Relaxed crystal structures

MoZn7 (Fm-3m), relaxed in r2SCAN:
{"group": "Fm-3m", "cell": {"a": 7.703}, "sites": [["Mo", "4a", 0, 0, 0], ["Zn", "4b", 0.5, 0.5, 0.5], ["Zn", "24d", 0, 0.25, 0.25]]}

MgPt7 (Fm-3m), relaxed in r2SCAN:
{"group": "Fm-3m", "cell": {"a": 7.867}, "sites": [["Mg", "4a", 0, 0, 0], ["Pt", "4b", 0.5, 0.5, 0.5], ["Pt", "24d", 0, 0.25, 0.25]]}

Pt7Sb (Fm-3m), relaxed in r2SCAN:
{"group": "Fm-3m", "cell": {"a": 7.985}, "sites": [["Pt", "4a", 0, 0, 0], ["Pt", "24d", 0, 0.25, 0.25], ["Sb", "4b", 0.5, 0.5, 0.5]]}

RuRh7 (Fm-3m), relaxed in r2SCAN:
{"group": "Fm-3m", "cell": {"a": 7.594}, "sites": [["Ru", "4a", 0, 0, 0], ["Rh", "4b", 0.5, 0.5, 0.5], ["Rh", "24d", 0, 0.25, 0.25]]}

AgZn7 (Fm-3m), relaxed in r2SCAN:
{"group": "Fm-3m", "cell": {"a": 7.751}, "sites": [["Ag", "4a", 0, 0, 0], ["Zn", "4b", 0.5, 0.5, 0.5], ["Zn", "24d", 0, 0.25, 0.25]]}

Pd7Ag (Fm-3m), relaxed in r2SCAN:
{"group": "Fm-3m", "cell": {"a": 7.868}, "sites": [["Pd", "4a", 0, 0, 0], ["Pd", "24d", 0, 0.25, 0.25], ["Ag", "4b", 0.5, 0.5, 0.5]]}

Pt7Cu (Fm-3m), relaxed in r2SCAN:
{"group": "Fm-3m", "cell": {"a": 7.806}, "sites": [["Pt", "4a", 0, 0, 0], ["Pt", "24d", 0, 0.25, 0.25], ["Cu", "4b", 0.5, 0.5, 0.5]]}

LiPt7 (Fm-3m), relaxed in r2SCAN:
{"group": "Fm-3m", "cell": {"a": 7.794}, "sites": [["Li", "4a", 0, 0, 0], ["Pt", "4b", 0.5, 0.5, 0.5], ["Pt", "24d", 0, 0.25, 0.25]]}

CdPb7 (Fm-3m), relaxed in r2SCAN:
{"group": "Fm-3m", "cell": {"a": 9.888}, "sites": [["Cd", "4a", 0, 0, 0], ["Pb", "4b", 0.5, 0.5, 0.5], ["Pb", "24d", 0, 0.25, 0.25]]}

Rh (Fm-3m), relaxed in r2SCAN:
{"group": "Fm-3m", "cell": {"a": 3.8}, "sites": [["Rh", "4a", 0, 0, 0]]}
